Relaxed structures: P3121 GeO2(10-11) on C2/c LiTa3O8(110)

2 cells of GeO2(10-11) on 2 of LiTa3O8(110), with [1-210] along [001]; the film is strained by +4.9% and +1.9% in the plane and −1.0% along its normal. The learned potential PET-MAD placed the film on the substrate, for up to three pairs of terminations. DFT then relaxed up to 6 Å on each side of the interface, with the rest of the substrate held and the rest of the film rigid, and the same atoms of each slab alone.

The interface (36 Ge, 12 Li, 168 O and 36 Ta atoms), relaxed in r2SCAN+rVV10:
252
Lattice="5.0269 0 0 -0.1262 14.8423 0 0 0 56" pbc="T T F"
O 1.553 0.21 6.522
O 1.49 7.631 6.522
O 4.385 1.633 7.866
O 4.321 9.054 7.866
Ta 0.987 0.637 8.087
Ta 0.924 8.058 8.087
O 1.822 2.465 8.512
O 1.759 9.886 8.512
O -0.049 6.377 8.609
O -0.112 13.798 8.609
Li 0.864 4.193 8.77
Li 0.801 11.615 8.77
O 2.62 0.104 9.297
O 4.011 4.068 9.306
O 2.557 7.525 9.297
O 3.948 11.489 9.306
Ta 3.462 2.24 9.41
Ta 3.399 9.661 9.41
Ta 3.546 5.955 9.758
Ta 3.483 13.376 9.758
O 1.813 5.09 10.326
O 1.75 12.511 10.326
O 0.058 1.329 10.38
O -0.005 8.75 10.38
O 2.62 2.249 11.205
O 2.557 9.671 11.205
O 4.388 6.093 11.404
O 4.325 13.514 11.404
Ta 1.045 1.495 12.001
Ta 0.982 8.916 12.001
Ta 1.056 5.082 12.13
Ta 0.993 12.503 12.13
O 0.29 3.396 12.191
O 1.878 7.146 12.225
O 0.227 10.818 12.191
O 1.815 14.568 12.225
O 4.471 0.894 13.004
O 4.408 8.316 13.004
O 2.642 4.855 13.075
O 2.579 12.276 13.075
Li 3.581 3.031 13.334
Li 3.518 10.452 13.334
Ta 3.535 6.64 13.369
Ta 3.472 14.061 13.369
O 0.128 5.745 13.802
O 0.065 13.166 13.802
O 1.831 1.994 13.898
O 1.768 9.415 13.898
O 2.818 6.895 15.076
O 2.755 14.316 15.076
O 4.52 3.144 15.172
O 4.457 10.565 15.172
Ta 1.113 2.248 15.605
Li 1.067 5.857 15.64
Ta 1.05 9.67 15.605
Li 1.004 13.279 15.64
O 2.007 4.034 15.898
O 1.944 11.455 15.898
O 0.24 0.573 15.97
O 0.177 7.994 15.97
O 2.782 1.715 16.704
O 2.719 9.136 16.704
O 4.344 5.513 16.77
O 4.281 12.934 16.77
Ta 3.626 3.79 16.862
Ta 3.581 7.387 16.888
Ta 3.563 11.211 16.862
Ta 3.518 14.808 16.888
O 0.268 2.819 17.606
O 0.205 10.241 17.606
O 1.958 6.609 17.667
O 1.894 14.03 17.667
O 4.506 0.136 18.638
O 2.754 3.768 18.577
O 4.443 7.558 18.638
O 2.691 11.189 18.577
Ta 1.131 2.99 19.356
Ta 1.085 6.587 19.382
Ta 1.067 10.412 19.356
Ta 1.022 14.008 19.382
O 1.993 1.241 19.54
O 0.367 4.864 19.475
O 1.93 8.662 19.54
O 0.304 12.286 19.475
O 4.534 2.383 20.275
O 2.705 6.343 20.346
O 4.471 9.804 20.275
O 2.642 13.764 20.346
Ta 3.662 0.707 20.64
Li 3.644 4.519 20.604
Ta 3.599 8.129 20.64
Li 3.581 11.941 20.604
O 0.191 7.233 21.072
O 0.128 14.654 21.072
O 1.894 3.482 21.169
O 1.831 10.903 21.169
O 2.944 0.962 22.346
O 2.881 8.383 22.346
O 4.583 4.632 22.443
O 4.52 12.053 22.443
Ta 1.176 3.737 22.875
Li 1.131 7.346 22.91
Ta 1.113 11.158 22.875
Li 1.067 14.767 22.91
O 0.304 2.061 23.24
O 2.07 5.522 23.169
O 0.24 9.483 23.24
O 2.007 12.943 23.169
O 2.849 3.186 23.981
O 2.759 10.647 23.996
O 4.381 14.403 24.014
O 4.371 7.003 24.132
Ta 3.6 12.731 24.08
Ta 3.727 1.475 24.158
Ta 3.693 5.234 24.201
Ta 3.646 8.856 24.194
O 0.248 11.707 24.794
O 2.106 0.629 24.884
O 0.322 4.316 24.962
O 2.024 8.181 25.029
O 4.6 1.545 25.89
O 2.787 5.151 25.867
O 4.507 9.169 25.921
O 2.821 12.74 25.871
Ta 1.083 11.939 26.415
Ta 1.325 0.727 26.637
Ta 1.116 8.117 26.735
Ta 1.208 4.502 26.821
O 0.565 13.753 26.848
O 2.102 2.647 26.857
O 0.581 6.356 26.859
O 2.019 10.364 26.91
O 4.581 3.745 27.531
O 4.624 11.47 27.508
Li 3.788 13.512 27.46
O 2.919 0.317 27.6
O 2.626 8.134 27.828
Ta 3.787 2.103 27.97
Ta 3.643 9.833 27.988
O 0.387 1.227 28.278
O 0.075 8.722 28.293
O 1.754 4.617 28.722
O 3.283 10.672 29.606
O 3.505 2.096 29.844
Li 0.043 7.908 29.994
Ge 1.335 4.559 30.421
O 0.92 9.374 30.556
O 0.255 5.938 30.745
O 0.605 0.176 30.778
O 3.297 7.697 30.913
O 2.577 13.084 31.007
Ge 4.726 1.664 31.055
O 0.739 3.069 31.128
Ge 3.485 11.576 31.133
O 0.078 12.157 31.32
O 2.774 4.811 31.386
Ge 2.146 8.933 31.585
Ge 1.014 13.59 31.64
Ge 3.785 6.192 31.676
O 3.088 10.311 32.262
O 3.793 1.346 32.493
O 1.47 8.102 32.984
O 1.132 13.972 33.343
O 3.92 6.535 33.364
Ge 3.919 1.606 34.214
O 0.864 4.811 34.19
O 3.254 12.242 34.195
Ge 1.303 8.899 34.519
O 0.383 10.397 34.496
O 3.068 3.08 34.601
O 0.547 1.922 34.684
Ge 4.909 6.157 34.738
Ge 2.236 13.6 34.651
O 3.341 0.171 35.038
Ge 1.419 3.401 35.057
O 2.899 9.318 35.059
Ge 3.803 10.805 35.057
O 0.686 7.55 35.448
O 3.803 5.756 36.018
O 1.226 13.178 36.018
O 1.32 3.842 36.742
O 3.77 11.263 36.742
O 3.356 2.074 37.548
O 0.779 9.495 37.548
Ge 3.893 6.244 37.697
Ge 1.317 13.665 37.697
O 0.567 0.321 37.944
O 3.017 7.742 37.944
Ge 2.384 3.452 38.068
Ge 4.834 10.873 38.068
O 0.507 6.598 38.178
O 2.958 14.019 38.178
Ge 3.952 0.677 38.43
Ge 1.375 8.098 38.43
O 3.331 4.844 38.594
O 0.754 12.265 38.594
O 1.312 3.061 39.39
O 3.762 10.482 39.39
O 3.857 1.147 40.113
O 1.28 8.568 40.113
O 3.316 6.8 40.919
O 0.739 14.221 40.919
Ge 1.403 3.549 41.069
Ge 3.853 10.97 41.069
O 0.526 5.047 41.316
O 2.977 12.468 41.316
Ge 4.92 0.757 41.44
Ge 2.344 8.178 41.44
O 3.044 3.902 41.549
O 0.467 11.323 41.549
Ge 3.912 5.402 41.801
Ge 1.335 12.824 41.801
O 0.841 2.149 41.966
O 3.291 9.57 41.966
O 3.849 0.366 42.761
O 1.272 7.787 42.761
O 3.816 5.873 43.485
O 1.24 13.294 43.485
O 0.825 4.105 44.291
O 3.276 11.526 44.291
Ge 3.857 0.912 44.41
Ge 1.28 8.333 44.41
O 2.894 2.336 44.532
O 0.317 9.757 44.532
Ge 4.796 5.376 44.819
Ge 2.22 12.797 44.819
O 0.429 1.214 45.001
O 2.88 8.635 45.001
Ge 1.341 2.711 45.247
Ge 3.791 10.132 45.247
O 0.701 6.881 45.431
O 3.151 14.302 45.431
O 3.721 4.835 46.041
O 1.145 12.256 46.041
O 1.286 3.254 46.874
O 3.737 10.675 46.874
O 3.298 1.453 47.301
O 0.722 8.874 47.301
Ge 1.027 7.198 47.396
Ge 3.477 14.619 47.396
O 2.681 6.824 47.645
O 0.104 14.245 47.645
Ge 3.592 5.322 47.735
Ge 1.016 12.744 47.735
O 0.141 5.951 48.187
O 2.591 13.372 48.187
Ge 2.172 2.553 48.29
Ge 4.623 9.974 48.29
O 3.144 4 48.717
O 0.568 11.421 48.717
O 1.343 1.734 49.455
O 3.794 9.155 49.455

The strained slab of P3121 GeO2(10-11) alone (36 Ge and 72 O atoms), relaxed in r2SCAN+rVV10:
108
Lattice="5.0269 0 0 -0.1262 14.8423 0 0 0 33.6" pbc="T T F"
O 0.403 2.946 7.368
O 2.869 10.369 7.362
O 0.995 0.191 7.946
O 3.438 7.61 7.945
O 0.324 12.129 8.145
O 2.884 4.702 8.177
Ge 1.248 4.138 8.422
Ge 3.719 11.563 8.407
O 2.881 13.094 8.446
O 0.414 5.669 8.452
Ge 0.384 1.676 8.633
Ge 2.85 9.104 8.633
Ge 1.212 13.513 8.749
Ge 3.773 6.093 8.76
O 3.99 1.302 9.594
O 1.341 2.82 9.646
O 1.427 8.74 9.595
O 3.818 10.249 9.636
O 3.631 6.457 10.462
O 1.052 13.853 10.455
Ge 3.911 1.597 11.346
O 0.787 4.794 11.273
Ge 1.349 9.02 11.348
O 3.247 12.214 11.272
O 3.058 3.071 11.729
Ge 4.805 6.152 11.735
O 0.496 10.494 11.738
Ge 2.227 13.565 11.732
O 0.474 1.855 12.022
O 2.943 9.275 12.015
O 3.28 0.157 12.1
Ge 1.376 3.361 12.127
O 0.721 7.578 12.101
Ge 3.839 10.784 12.127
O 3.806 5.759 13.091
O 1.23 13.18 13.091
O 1.323 3.845 13.815
O 3.774 11.266 13.815
O 3.36 2.077 14.621
O 0.783 9.498 14.621
Ge 3.897 6.247 14.771
Ge 1.32 13.668 14.771
O 0.57 0.324 15.018
O 3.02 7.745 15.018
Ge 2.387 3.455 15.142
Ge 4.838 10.876 15.142
O 0.511 6.6 15.251
O 2.961 14.021 15.251
Ge 3.955 0.679 15.503
Ge 1.379 8.1 15.503
O 3.334 4.847 15.667
O 0.758 12.268 15.667
O 1.315 3.064 16.463
O 3.766 10.485 16.463
O 3.86 1.15 17.186
O 1.283 8.571 17.186
O 3.319 6.803 17.992
O 0.743 14.224 17.992
Ge 1.406 3.551 18.142
Ge 3.857 10.972 18.142
O 0.53 5.05 18.389
O 2.98 12.471 18.389
Ge 4.924 0.759 18.513
Ge 2.347 8.181 18.513
O 3.047 3.905 18.623
O 0.471 11.326 18.623
Ge 3.915 5.405 18.875
Ge 1.339 12.826 18.875
O 0.844 2.151 19.039
O 3.294 9.573 19.039
O 3.852 0.369 19.834
O 1.275 7.79 19.834
O 3.82 5.876 20.558
O 1.243 13.297 20.558
O 0.829 4.107 21.364
O 3.279 11.528 21.364
Ge 3.86 0.915 21.483
Ge 1.284 8.336 21.483
O 2.897 2.339 21.605
O 0.321 9.76 21.605
Ge 4.8 5.379 21.892
Ge 2.223 12.8 21.892
O 0.433 1.217 22.074
O 2.883 8.638 22.074
Ge 1.344 2.713 22.32
Ge 3.795 10.135 22.32
O 0.704 6.884 22.504
O 3.155 14.305 22.504
O 3.725 4.838 23.114
O 1.148 12.259 23.114
O 1.29 3.257 23.948
O 3.74 10.678 23.948
O 3.302 1.456 24.374
O 0.725 8.877 24.374
Ge 1.03 7.201 24.469
Ge 3.481 14.622 24.469
O 2.684 6.827 24.718
O 0.108 14.248 24.718
Ge 3.595 5.325 24.808
Ge 1.019 12.746 24.808
O 0.144 5.953 25.26
O 2.595 13.374 25.26
Ge 2.176 2.555 25.363
Ge 4.626 9.977 25.363
O 3.148 4.003 25.79
O 0.571 11.424 25.79
O 1.347 1.736 26.528
O 3.797 9.158 26.528

The interface (36 Ge, 12 Li, 168 O and 36 Ta atoms), relaxed in r2SCAN+rVV10:
252
Lattice="5.0269 0 0 -0.1262 14.8423 0 0 0 57.6" pbc="T T F"
O 1.691 0.329 7.242
O 1.628 7.75 7.242
Li 3.03 1.61 7.337
Li 2.967 9.031 7.337
O 4.431 1.613 8.53
O 4.368 9.034 8.53
Ta 0.999 0.579 8.853
Ta 0.936 8 8.853
O 1.977 2.326 9.087
O 1.914 9.747 9.087
O 4.927 6.402 9.26
O 4.864 13.823 9.26
O 2.612 0.042 10.024
O 3.97 4.04 10.033
O 2.549 7.463 10.024
O 3.906 11.461 10.033
Ta 3.5 2.246 10.182
Ta 3.437 9.667 10.182
Ta 3.556 5.883 10.467
Ta 3.493 13.304 10.467
O 0.108 1.31 11.038
O 0.045 8.732 11.038
O 1.842 5.128 11.128
O 1.779 12.549 11.128
O 2.619 2.244 11.903
O 2.556 9.665 11.903
O 4.397 6.093 12.116
O 4.334 13.514 12.116
Ta 1.033 1.482 12.734
Ta 0.97 8.903 12.734
Ta 1.049 5.064 12.842
Ta 0.986 12.486 12.842
O 0.282 3.367 12.907
O 0.219 10.788 12.907
O 1.874 7.171 12.973
O 1.811 14.592 12.973
O 4.471 0.894 13.723
O 4.408 8.316 13.723
O 2.642 4.855 13.794
O 2.579 12.276 13.794
Li 3.581 3.031 14.053
Ta 3.535 6.64 14.088
Li 3.518 10.452 14.053
Ta 3.472 14.061 14.088
O 0.128 5.745 14.52
O 0.065 13.166 14.52
O 1.831 1.994 14.617
O 1.768 9.415 14.617
O 2.818 6.895 15.794
O 2.755 14.316 15.794
O 4.52 3.144 15.891
O 4.457 10.565 15.891
Ta 1.113 2.248 16.323
Ta 1.05 9.67 16.323
Li 1.067 5.857 16.359
Li 1.004 13.279 16.359
O 2.007 4.034 16.617
O 1.944 11.455 16.617
O 0.24 0.573 16.688
O 0.177 7.994 16.688
O 2.782 1.715 17.423
O 2.719 9.136 17.423
O 4.344 5.513 17.488
O 4.281 12.934 17.488
Ta 3.626 3.79 17.581
Ta 3.581 7.387 17.607
Ta 3.563 11.211 17.581
Ta 3.518 14.808 17.607
O 0.268 2.819 18.325
O 0.205 10.241 18.325
O 1.958 6.609 18.386
O 1.894 14.03 18.386
O 2.754 3.768 19.296
O 2.691 11.189 19.296
O 4.506 0.136 19.357
O 4.443 7.558 19.357
Ta 1.131 2.99 20.075
Ta 1.085 6.587 20.101
Ta 1.067 10.412 20.075
Ta 1.022 14.008 20.101
O 0.367 4.864 20.193
O 0.304 12.286 20.193
O 1.993 1.241 20.259
O 1.93 8.662 20.259
O 4.534 2.383 20.993
O 4.471 9.804 20.993
O 2.705 6.343 21.065
O 2.642 13.764 21.065
Li 3.644 4.519 21.323
Li 3.581 11.941 21.323
Ta 3.662 0.707 21.358
Ta 3.599 8.129 21.358
O 0.191 7.233 21.791
O 0.128 14.654 21.791
O 1.894 3.482 21.887
O 1.831 10.903 21.887
O 2.944 0.962 23.065
O 2.881 8.383 23.065
O 4.583 4.632 23.161
O 4.52 12.053 23.161
Ta 1.176 3.737 23.594
Li 1.131 7.346 23.629
Ta 1.113 11.158 23.594
Li 1.067 14.767 23.629
O 2.07 5.522 23.887
O 2.007 12.943 23.887
O 0.304 2.061 23.959
O 0.24 9.483 23.959
O 2.85 3.207 24.702
O 2.781 10.624 24.691
O 4.416 7 24.786
Ta 3.601 12.72 24.828
O 4.367 14.424 24.782
Ta 3.733 1.46 24.916
Ta 3.664 5.29 24.851
Ta 3.645 8.867 24.934
O 0.359 4.314 25.605
O 0.271 11.719 25.559
O 2.123 0.714 25.705
O 2.062 8.139 25.793
O 4.635 1.661 26.641
O 2.874 5.239 26.568
O 2.824 12.639 26.552
O 4.533 9.082 26.667
Ta 1.107 11.922 27.197
Ta 1.172 4.528 27.279
Ta 1.304 0.691 27.457
Ta 1.184 8.152 27.549
O 2.056 10.249 27.545
O 0.676 6.357 27.646
O 0.667 13.743 27.62
O 2.142 2.873 27.686
O 4.745 3.9 28.323
O 4.711 11.348 28.314
O 2.874 0.541 28.433
O 2.748 7.997 28.59
Ta 3.822 2.254 28.694
Ta 3.676 9.798 28.7
O 0.356 1.24 29.087
O 0.184 8.786 29.125
Li 3.292 6.656 30.131
O 2.738 10.398 30.187
O 1.93 5.429 30.443
O 3.469 2.654 30.46
Li 0.542 14.572 30.534
O 4.549 13.071 30.797
O 4.848 6.942 31.626
O 2.283 14.506 31.712
Ge 1.005 5.585 31.848
Ge 2.121 10.239 31.84
O 0.426 1.399 31.964
Ge 4.301 2.722 32.021
O 0.426 9.832 32.028
Ge 3.468 13.16 32.069
O 2.893 8.729 32.274
O 4.97 4.258 32.397
Ge 4.588 8.396 32.574
O 2.485 11.748 32.602
Ge 1.919 0.941 32.795
O 2.948 2.335 33.04
O 1.923 5.989 33.306
O 4.205 13.697 33.59
O 4.673 8.125 34.293
O 1.708 0.277 34.37
Ge 1.874 5.606 35.009
O 2.404 9.81 35.024
O 4.991 2.387 35.069
Ge 4.25 13.067 35.21
O 2.768 4.15 35.389
O 0.158 11.576 35.35
Ge 3.417 8.442 35.487
O 0.263 5.268 35.602
Ge 0.773 0.946 35.67
O 2.653 12.669 35.762
Ge 4.388 3.805 35.925
O 2.461 7.022 35.862
Ge 1.767 11.186 35.921
O 4.701 14.442 36.226
O 1.925 1.412 36.889
O 4.375 8.833 36.889
O 4.407 3.326 37.612
O 1.831 10.747 37.612
O 2.371 5.095 38.418
O 4.822 12.516 38.418
Ge 1.834 0.925 38.568
Ge 4.284 8.346 38.568
O 0.134 6.848 38.815
O 2.584 14.269 38.815
Ge 3.343 3.717 38.939
Ge 0.767 11.138 38.939
O 0.193 0.571 39.048
O 2.643 7.992 39.048
Ge 1.775 6.492 39.3
Ge 4.226 13.913 39.3
O 2.396 2.325 39.465
O 4.847 9.746 39.465
O 4.415 4.107 40.26
O 1.839 11.528 40.26
O 1.871 6.021 40.984
O 4.321 13.443 40.984
O 2.411 0.369 41.79
O 4.862 7.79 41.79
Ge 4.324 3.62 41.939
Ge 1.748 11.041 41.939
O 0.174 2.122 42.186
O 2.624 9.543 42.186
Ge 0.807 6.412 42.31
Ge 3.257 13.833 42.31
O 2.684 3.266 42.42
O 0.107 10.687 42.42
Ge 1.816 1.766 42.672
Ge 4.266 9.187 42.672
O 4.887 5.02 42.836
O 2.31 12.441 42.836
O 1.879 6.803 43.631
O 4.329 14.224 43.631
O 1.911 1.296 44.355
O 4.361 8.717 44.355
O 4.902 3.064 45.161
O 2.325 10.485 45.161
Ge 1.871 6.256 45.28
Ge 4.321 13.678 45.28
O 2.834 4.832 45.403
O 0.257 12.254 45.403
Ge 0.931 1.792 45.689
Ge 3.381 9.214 45.689
O 0.271 5.954 45.871
O 2.721 13.376 45.871
Ge 4.386 4.458 46.117
Ge 1.81 11.879 46.117
O -0.001 0.288 46.301
O 2.45 7.709 46.301
O 2.006 2.334 46.911
O 4.457 9.755 46.911
O 4.441 3.914 47.745
O 1.865 11.335 47.745
O 2.429 5.715 48.171
O 4.879 13.136 48.171
Ge 2.124 7.392 48.266
Ge 4.574 14.813 48.266
O 3.046 0.344 48.516
O 0.47 7.765 48.516
Ge 2.135 1.846 48.606
Ge 4.586 9.267 48.606
O 0.559 1.218 49.057
O 3.01 8.639 49.057
Ge 3.555 4.616 49.16
Ge 0.978 12.037 49.16
O 2.583 3.169 49.587
O 0.006 10.59 49.587
O 4.384 5.435 50.325
O 1.807 12.856 50.325
